Relaxed structures from a DFT study of F on O's site in amorphous In-Ga-Zn oxide (In:Ga:Zn = 3:1:1)

They can include metastable forms and reference structures, such as a clean host or a free molecule. Learned potentials proposed many of the starting structures, and made any amorphous part.

A periodic cell (FGa14In42O97Zn14, charge +1), relaxed in r2SCAN:
168
Lattice="12.9744 0 0 0 12.9744 0 0 0 12.9744" pbc="T T T"
Ga 11.975 4.238 0.017
O 9.08 6.719 0.005
O 2.935 7.857 0.11
O 1.571 0.771 0.286
In 3.311 1.958 0.543
In 1.035 6.887 0.48
O 4.607 0.387 0.598
O 5.144 3.217 0.595
O 10.091 4.224 0.575
O 8.06 1.512 0.729
O 11.887 2.409 0.655
In 10.48 11.71 0.828
O 0.31 4.987 1.07
O 12.369 10.68 1.14
O 5.841 7.468 1.241
Zn 5.032 5.18 1.326
In 1 12.074 1.279
In 9.942 2.226 1.397
O 2.472 10.696 1.425
O 11.721 7.339 1.534
In 6.25 9.617 1.467
Zn 9.017 5.476 1.609
In 6.936 2.947 1.749
O 6.992 5.057 1.715
Zn 3.728 7.603 1.919
O 3.442 5.688 2.234
O 9.462 10.457 2.154
O 10.271 0.269 2.275
O 6.738 11.591 2.28
O 1.335 7.766 2.392
O 2.774 2.303 2.488
In 12.662 9.061 2.534
In 5.276 12.957 2.454
Zn 12.204 5.708 2.592
O 4.372 9.262 2.729
O 8.774 3.099 2.91
Zn 6.9 6.839 2.904
O 8.932 6.717 3.056
O 5.837 1.836 3.158
In 2.434 4.163 3.228
Ga 3.057 10.492 3.224
In 8.574 12.04 3.25
O 0.446 12.856 3.164
O 7.09 8.903 3.281
O 3.54 12.34 3.433
In 9.2 8.873 3.598
Zn 11.592 0.452 3.707
O 11.088 4.732 3.82
O 1.243 10.121 3.846
O 0.754 5.201 3.91
In 2.078 0.953 3.958
Zn 1.584 6.906 4.112
O 11.322 8.72 4.063
Zn 5.291 8.69 4.413
O 8.409 0.53 4.719
Ga 5.142 2.498 4.703
O 4.078 4.023 4.691
O 6.018 6.752 4.683
O 1.369 2.766 4.823
In 9.732 5.927 4.842
O 11.212 1.966 4.912
In 9.069 2.531 4.878
O 3.293 7.462 4.875
O 8.957 10.648 4.854
Ga 0.353 11.39 4.926
O 11.578 11.905 4.926
In 12.485 3.772 5.036
O 3.732 10.302 5.17
O 3.815 1.365 5.317
Zn 4.163 12.373 5.426
O 9.049 7.815 5.549
In 4.339 5.853 5.67
O 1.581 12.566 5.652
O 6.619 2.58 5.809
O 8.592 4.45 5.811
In 2.16 9.03 5.846
Zn 7.356 10.564 5.833
O 0.712 7.416 5.92
O 5.998 11.966 5.915
In 11.723 8.243 6.018
O 6.198 9.079 6.286
O 0.363 10.078 6.347
In 7.255 7.271 6.412
In 10.241 11.311 6.417
In 2.687 2.884 6.474
O 11.151 6.249 6.451
In 7.355 0.551 6.565
Ga 7.062 4.093 6.795
O 2.566 5.112 6.911
In 11.395 1.438 7.043
O 9.234 1.818 7.087
O 12.38 3.314 7.068
O 5.94 5.604 7.128
Zn 0.863 6.026 7.245
In 4.807 10.348 7.206
O 8.354 11.681 7.321
Ga 1.99 12.702 7.443
O 10.889 9.551 7.462
O 3.783 12.206 7.543
O 3.271 9.021 7.608
O 1.761 1.503 7.74
O 4.346 3.376 7.667
O 11.487 12.435 7.768
O 8.159 6.653 8.224
In 10.212 6.169 8.302
O 6.425 0.914 8.426
In 12.807 10.27 8.354
O 7.221 3.592 8.584
Ga 3.419 4.779 8.659
O 12.767 5.683 8.773
O 1.349 11.622 8.811
Ga 5.533 2.633 8.984
In 9.13 2.471 9.135
Ga 2.621 8.334 9.128
O 5.804 10.711 9.082
O 11.353 1.819 9.222
In 12.352 3.682 9.17
O 0.792 8.513 9.184
O 3.242 6.56 9.277
Zn 10.079 9.272 9.311
In 7.729 11.776 9.303
In 4.843 12.738 9.349
O 1.904 3.866 9.432
O 10.227 4.394 9.398
In 6.646 5.736 9.4
Zn 2.337 1.938 9.559
O 10.801 7.578 9.694
O 9.08 0.289 9.872
O 4.187 1.649 9.856
O 4.921 4.444 9.903
In 11.124 12.774 9.922
O 11.543 10.655 9.999
O 8.499 9.998 10.104
In 12.731 7.003 10.377
O 1.009 0.821 10.476
O 5.888 7.435 10.607
O 3.536 8.956 10.632
Ga 1.803 12.147 10.56
In 5.774 9.492 10.824
O 3.588 11.932 10.853
O 6.517 12.552 10.97
F 6.267 2.571 11.109
O 9.121 2.62 11.216
Ga 1.667 4.259 11.237
O 7.566 5.322 11.196
In 3.769 6.873 11.337
O 12.929 3.493 11.38
In 9.482 4.722 11.499
O 1.596 6.058 11.502
Ga 4.957 3.82 11.747
In 8.052 0.836 11.761
O 11.425 5.798 11.87
In 12.285 10.162 11.913
O 1.23 10.959 11.856
O 3.061 3.35 11.978
Ga 8.768 10.052 11.956
O 11.682 12.599 12.048
In 12.903 1.392 12.161
O 12.791 8.137 12.164
Zn 5.054 12.208 12.208
O 4.976 5.585 12.378
O 10.391 9.281 12.42
O 8.916 11.825 12.449
In 6.982 6.871 12.507
O 7.289 9.124 12.489
In 2.949 9.9 12.516
O 5.007 10.296 12.697
Ga 10.803 7.439 12.869

A periodic cell (FGa14In42O97Zn14, charge +1), relaxed in HSE06:
168
Lattice="12.9744 0 0 0 12.9744 0 0 0 12.9744" pbc="T T T"
O 9.093 6.798 0.033
O 2.871 7.845 0.143
O 1.54 0.79 0.326
In 0.95 6.894 0.458
O 4.559 0.38 0.6
In 3.297 1.975 0.56
O 11.83 2.398 0.582
O 5.122 3.234 0.609
O 10.063 4.232 0.557
O 8.047 1.549 0.701
In 10.486 11.686 0.85
O 0.262 4.989 1.039
O 5.958 7.462 1.189
O 12.387 10.688 1.152
Zn 5.081 5.294 1.304
In 1.006 12.089 1.315
In 9.92 2.222 1.386
O 2.458 10.703 1.447
O 11.77 7.356 1.504
In 6.221 9.594 1.452
Zn 8.979 5.508 1.574
In 6.914 2.946 1.749
O 6.998 5.028 1.786
Zn 3.456 7.612 2.066
O 9.48 10.457 2.188
O 10.269 0.26 2.266
O 3.482 5.678 2.269
O 6.725 11.583 2.272
O 1.318 7.724 2.417
In 5.272 12.951 2.429
O 2.758 2.301 2.501
Zn 12.19 5.675 2.579
In 12.67 9.069 2.552
O 4.343 9.228 2.716
O 8.771 3.051 2.907
Zn 6.917 6.858 2.902
O 5.832 1.817 3.149
O 8.952 6.727 3.062
In 2.48 4.16 3.24
Ga 3.066 10.494 3.24
O 0.467 12.867 3.185
O 7.087 8.932 3.271
In 8.557 12.02 3.255
O 3.566 12.33 3.449
In 9.195 8.87 3.613
Zn 11.587 0.419 3.71
O 1.25 10.114 3.847
O 11.103 4.743 3.859
O 0.761 5.135 3.885
In 2.093 0.955 3.978
O 11.33 8.688 4.065
Zn 1.481 6.862 4.18
Zn 5.329 8.739 4.401
O 8.409 0.514 4.719
Ga 5.153 2.482 4.697
O 4.099 4.013 4.698
O 5.989 6.8 4.675
In 9.713 5.914 4.845
O 11.204 1.949 4.911
In 9.064 2.512 4.865
O 1.39 2.751 4.859
O 3.221 7.414 4.869
O 8.966 10.645 4.867
Ga 0.383 11.38 4.946
O 11.607 11.871 4.926
In 12.495 3.727 5.025
O 3.756 10.259 5.167
O 3.827 1.361 5.319
Zn 4.18 12.366 5.436
O 9.014 7.799 5.54
In 4.34 5.855 5.64
O 1.615 12.556 5.656
O 6.618 2.559 5.809
O 8.573 4.428 5.781
In 2.183 9 5.858
Zn 7.383 10.569 5.882
O 6.008 11.958 5.94
O 0.681 7.408 5.963
In 11.699 8.216 6.022
O 6.215 9.089 6.314
In 7.227 7.269 6.404
O 0.43 10.077 6.36
In 10.261 11.316 6.41
In 2.717 2.875 6.488
O 11.088 6.262 6.477
In 7.362 0.545 6.562
Ga 7.054 4.081 6.785
O 2.598 5.111 6.919
In 11.366 1.454 7.044
O 9.224 1.827 7.085
O 12.363 3.306 7.06
O 5.933 5.592 7.085
In 4.816 10.337 7.22
Zn 0.899 6.012 7.282
O 8.38 11.696 7.327
O 10.934 9.566 7.434
Ga 2.006 12.699 7.447
O 3.793 12.182 7.547
O 3.289 9.005 7.621
O 1.808 1.496 7.748
O 4.362 3.371 7.673
O 11.464 12.467 7.747
O 8.112 6.645 8.213
In 10.147 6.169 8.306
In 12.86 10.231 8.349
O 6.448 0.904 8.426
O 7.221 3.594 8.574
Ga 3.442 4.776 8.666
O 12.797 5.653 8.794
O 1.345 11.631 8.808
Ga 5.547 2.642 8.991
In 9.119 2.461 9.123
Ga 2.642 8.314 9.142
O 5.815 10.71 9.091
O 11.347 1.817 9.223
In 12.317 3.68 9.159
O 0.815 8.482 9.175
O 3.256 6.551 9.311
Zn 10.127 9.296 9.291
In 7.73 11.792 9.296
In 4.861 12.747 9.331
O 1.943 3.868 9.438
O 10.213 4.391 9.376
In 6.625 5.745 9.408
Zn 2.362 1.943 9.572
O 10.804 7.577 9.645
O 9.09 0.285 9.876
O 4.219 1.646 9.851
O 4.939 4.449 9.9
In 11.121 12.761 9.894
O 11.597 10.658 9.967
O 8.576 10.063 10.079
In 12.711 6.996 10.356
O 1.06 0.814 10.505
O 5.882 7.464 10.599
Ga 1.824 12.129 10.555
O 3.519 8.94 10.666
In 5.717 9.511 10.828
O 3.612 11.933 10.812
O 6.531 12.559 10.976
F 6.26 2.613 11.126
O 9.09 2.625 11.183
Ga 1.655 4.264 11.224
O 7.628 5.415 11.165
O 12.925 3.486 11.355
In 3.743 6.874 11.377
In 9.482 4.697 11.479
O 1.571 6.059 11.509
In 8.067 0.829 11.759
Ga 4.931 3.823 11.766
O 11.395 5.797 11.848
O 1.256 10.933 11.843
Ga 8.778 10.107 11.927
In 12.293 10.2 11.903
O 3.041 3.349 11.984
O 11.702 12.572 12.011
In 12.906 1.373 12.147
O 12.739 8.147 12.123
Zn 5.037 12.223 12.193
O 4.977 5.592 12.351
In 7.042 6.968 12.439
O 7.276 9.203 12.426
O 10.396 9.341 12.423
O 8.936 11.859 12.476
In 2.932 9.874 12.562
O 4.974 10.301 12.707
Ga 10.81 7.479 12.855
Ga 11.947 4.229 12.954

A periodic cell (FGa14In42O97Zn14, charge -1), relaxed in r2SCAN:
168
Lattice="12.9744 0 0 0 12.9744 0 0 0 12.9744" pbc="T T T"
Ga 12.077 4.322 0.085
O 9.026 6.565 0.086
O 3.063 7.862 0.109
O 1.447 0.729 0.245
In 1.144 6.988 0.444
In 3.192 1.881 0.48
O 5.029 3.074 0.484
O 10.213 4.184 0.53
O 4.371 0.212 0.636
In 10.466 11.953 0.783
O 12.294 2.62 0.997
O 0.407 5.149 1.083
O 12.304 10.723 1.159
In 1.002 12.017 1.25
In 7.043 2.638 1.289
O 5.906 7.411 1.318
O 7.008 4.797 1.43
Zn 5.06 4.947 1.352
O 2.446 10.616 1.433
In 10.284 2.265 1.535
In 6.29 9.63 1.456
O 11.629 7.399 1.569
Zn 8.946 5.228 1.682
Zn 3.913 7.519 1.867
O 9.514 10.491 2.138
O 3.522 5.635 2.243
O 6.748 11.631 2.251
In 5.254 0.004 2.437
O 1.248 7.771 2.406
O 10.228 0.27 2.492
O 2.772 2.276 2.459
In 12.613 9.105 2.508
Zn 12.263 5.807 2.598
O 4.41 9.243 2.703
O 8.825 3.062 2.778
Zn 6.934 6.914 2.932
O 5.894 1.869 3.026
O 8.877 6.631 3.03
In 2.406 4.144 3.176
Ga 3.071 10.452 3.205
O 0.464 12.795 3.189
O 7.126 8.963 3.29
In 8.58 12.014 3.283
O 3.551 12.299 3.444
In 9.231 8.899 3.578
Zn 11.631 0.42 3.797
O 11.122 4.769 3.779
In 2.09 0.927 3.935
O 0.783 5.199 3.933
O 1.275 10.089 3.885
Zn 1.576 6.93 4.106
O 11.325 8.719 4.077
Zn 5.271 8.745 4.442
Ga 5.17 2.504 4.571
O 4.061 4.003 4.66
O 5.988 6.795 4.653
O 8.343 0.518 4.757
In 8.992 2.51 4.791
O 1.356 2.729 4.805
In 9.74 5.924 4.822
O 11.169 1.986 4.923
O 3.281 7.462 4.878
O 8.968 10.653 4.9
Ga 0.396 11.383 4.943
In 12.483 3.768 5.016
O 11.617 11.877 4.992
O 3.859 1.362 5.249
O 3.793 10.257 5.158
Zn 4.154 12.356 5.436
O 9.034 7.811 5.496
In 4.317 5.838 5.63
O 6.601 2.582 5.748
O 8.56 4.434 5.732
O 1.65 12.538 5.67
O 0.709 7.426 5.927
In 2.174 9.036 5.852
Zn 7.383 10.573 5.908
In 11.73 8.258 6.033
O 5.991 11.948 5.971
O 6.215 9.089 6.331
In 2.718 2.859 6.431
O 11.132 6.263 6.442
In 7.247 7.271 6.374
O 0.393 10.09 6.384
In 10.24 11.335 6.465
In 7.329 0.559 6.611
Ga 7.033 4.09 6.742
O 2.525 5.1 6.873
In 11.331 1.496 7.062
O 9.176 1.839 7.113
O 12.338 3.361 7.057
O 5.922 5.613 7.063
Zn 0.842 6.038 7.262
In 4.834 10.378 7.255
O 8.354 11.699 7.407
O 10.876 9.556 7.452
Ga 1.985 12.706 7.484
O 3.265 9.086 7.622
O 3.78 12.221 7.572
O 1.74 1.517 7.712
O 4.322 3.408 7.654
O 11.49 12.484 7.773
O 8.143 6.646 8.173
In 10.199 6.176 8.3
O 6.387 0.958 8.442
In 12.81 10.289 8.376
O 7.158 3.635 8.536
Ga 3.341 4.797 8.631
O 12.741 5.727 8.793
O 1.305 11.696 8.886
Ga 5.485 2.654 8.986
Ga 2.603 8.378 9.132
O 0.776 8.527 9.149
O 5.811 10.754 9.138
O 11.315 1.861 9.228
In 9.063 2.482 9.152
In 12.32 3.716 9.17
O 3.174 6.595 9.213
Zn 10.041 9.284 9.32
O 1.809 3.883 9.41
O 10.217 4.414 9.404
In 6.615 5.732 9.355
In 7.76 11.82 9.431
In 4.831 12.767 9.403
Zn 2.219 1.944 9.569
O 10.781 7.59 9.667
O 4.086 1.674 9.798
O 4.802 4.547 9.887
In 11.191 12.78 9.922
O 9.146 0.304 9.961
O 11.482 10.598 9.958
O 8.414 9.937 10.144
In 12.706 7.066 10.407
O 0.886 0.9 10.551
O 5.849 7.4 10.593
O 3.557 8.962 10.616
Ga 1.748 12.248 10.672
In 5.858 9.448 10.825
O 3.558 12.013 10.908
F 6.133 2.682 10.95
O 6.568 12.677 11.016
O 7.615 5.404 11.096
O 8.863 2.767 11.16
Ga 1.58 4.265 11.224
In 3.783 6.847 11.277
O 12.83 3.529 11.416
In 9.496 4.752 11.521
O 1.628 6.063 11.48
Ga 4.815 3.811 11.702
O 2.948 3.318 11.938
O 11.45 5.902 11.908
In 12.279 10.171 11.917
O 1.278 10.94 11.885
O 11.907 12.337 11.914
In 8.301 0.872 11.977
Ga 8.79 9.922 12.005
O 0.045 8.241 12.131
Zn 5.147 12.249 12.217
In 12.642 1.387 12.293
O 10.415 9.121 12.337
O 4.936 5.548 12.41
O 7.305 8.991 12.535
In 3.007 9.92 12.488
O 8.861 11.676 12.478
In 6.942 6.722 12.562
O 5.077 10.306 12.67
O 10.293 1.03 12.861
Ga 10.686 7.364 12.955

A periodic cell (FGa14In42O97Zn14, charge -1), relaxed in HSE06:
168
Lattice="12.9744 0 0 0 12.9744 0 0 0 12.9744" pbc="T T T"
Ga 12.051 4.321 0.047
O 8.987 6.577 0.1
O 3.037 7.855 0.126
O 1.444 0.72 0.29
In 1.116 6.995 0.435
In 3.183 1.884 0.492
O 5.008 3.071 0.479
O 10.196 4.184 0.51
O 4.381 0.232 0.632
In 10.438 11.948 0.795
O 12.26 2.608 0.922
O 0.346 5.173 1.053
O 12.293 10.739 1.149
In 7.025 2.615 1.274
Zn 5.064 4.934 1.337
O 5.926 7.418 1.297
In 0.992 12.019 1.291
In 6.29 9.636 1.444
O 2.436 10.627 1.44
In 10.266 2.248 1.494
O 6.994 4.748 1.481
O 11.56 7.418 1.568
Zn 8.916 5.22 1.679
Zn 3.943 7.505 1.855
O 9.533 10.494 2.177
O 3.536 5.628 2.25
O 6.754 11.628 2.263
O 1.14 7.746 2.407
In 5.258 12.966 2.42
O 10.238 0.262 2.501
O 2.751 2.28 2.464
In 12.541 9.103 2.497
Zn 12.257 5.822 2.592
O 4.408 9.244 2.689
O 8.865 3.043 2.776
Zn 6.94 6.919 2.93
O 5.888 1.848 3.021
O 8.873 6.616 3.046
In 2.448 4.14 3.2
Ga 3.072 10.448 3.208
O 0.485 12.803 3.209
O 7.13 8.971 3.264
In 8.585 12.013 3.298
O 3.572 12.291 3.448
In 9.217 8.903 3.605
Zn 11.631 0.401 3.816
O 11.156 4.81 3.835
In 2.108 0.928 3.948
O 0.812 5.163 3.921
O 1.286 10.083 3.888
Zn 1.536 6.924 4.107
O 11.309 8.717 4.099
Zn 5.301 8.786 4.43
Ga 5.187 2.49 4.569
O 5.96 6.835 4.644
O 4.091 4 4.657
O 8.362 0.522 4.768
In 9.013 2.505 4.771
O 1.378 2.718 4.834
In 9.727 5.922 4.836
O 11.178 1.985 4.936
O 3.24 7.436 4.877
O 8.97 10.663 4.918
In 12.507 3.751 5.014
Ga 0.427 11.372 4.956
O 11.648 11.855 5.004
O 3.87 1.361 5.246
O 3.812 10.235 5.16
Zn 4.172 12.35 5.439
O 8.986 7.798 5.489
In 4.317 5.841 5.605
O 8.559 4.411 5.713
O 1.677 12.534 5.671
O 6.603 2.567 5.751
O 0.697 7.421 5.947
In 2.193 9.018 5.855
In 11.735 8.245 6.041
Zn 7.403 10.589 5.963
O 6.003 11.956 5.994
In 2.745 2.851 6.44
In 7.213 7.272 6.37
O 6.229 9.102 6.351
O 0.448 10.092 6.4
O 11.073 6.298 6.478
In 10.259 11.342 6.464
In 7.347 0.564 6.615
Ga 7.038 4.078 6.733
O 2.557 5.099 6.874
O 5.921 5.598 7.019
In 11.31 1.523 7.074
O 9.173 1.853 7.132
O 12.334 3.367 7.056
Zn 0.879 6.039 7.289
In 4.837 10.369 7.263
O 10.917 9.576 7.432
O 8.377 11.715 7.421
Ga 2.003 12.705 7.482
O 3.276 9.075 7.628
O 3.79 12.2 7.58
O 1.787 1.512 7.716
O 4.335 3.4 7.66
O 11.46 12.523 7.765
O 8.094 6.646 8.169
In 10.134 6.188 8.31
O 6.399 0.955 8.435
In 12.851 10.266 8.378
O 7.158 3.642 8.529
Ga 3.361 4.795 8.629
O 12.785 5.716 8.824
O 1.297 11.712 8.878
Ga 5.503 2.65 8.981
Ga 2.616 8.366 9.138
O 5.814 10.74 9.146
O 11.316 1.871 9.237
In 9.063 2.478 9.159
In 12.288 3.734 9.164
O 3.188 6.592 9.228
O 0.793 8.515 9.153
Zn 10.08 9.306 9.304
O 1.849 3.888 9.409
O 10.202 4.426 9.394
In 6.599 5.727 9.358
In 7.761 11.82 9.437
In 4.848 12.77 9.389
Zn 2.258 1.958 9.569
O 10.791 7.596 9.625
O 4.124 1.671 9.801
O 4.816 4.554 9.882
O 11.524 10.605 9.943
In 11.167 12.777 9.904
O 9.138 0.303 9.971
O 8.463 9.965 10.117
In 12.685 7.071 10.404
O 0.959 0.91 10.579
O 5.831 7.411 10.599
O 3.542 8.95 10.64
Ga 1.761 12.234 10.661
In 5.794 9.454 10.831
O 3.571 12.01 10.873
F 6.139 2.709 10.959
O 6.566 12.669 11.011
O 7.635 5.453 11.076
O 8.862 2.764 11.152
Ga 1.581 4.273 11.206
In 3.768 6.839 11.292
O 12.831 3.547 11.386
In 9.474 4.74 11.518
O 1.634 6.063 11.493
Ga 4.798 3.806 11.701
O 2.935 3.315 11.943
O 11.405 5.916 11.888
In 12.279 10.186 11.912
O 1.284 10.927 11.869
O 11.916 12.366 11.87
In 8.283 0.872 11.986
Ga 8.785 9.925 11.972
O 0.038 8.248 12.116
Zn 5.119 12.249 12.2
In 12.688 1.375 12.269
O 10.409 9.122 12.313
O 4.94 5.548 12.396
In 6.936 6.763 12.525
O 7.282 9.021 12.499
In 2.982 9.902 12.515
O 8.85 11.657 12.493
O 5.046 10.304 12.678
O 10.245 0.981 12.874
Ga 10.644 7.367 12.95
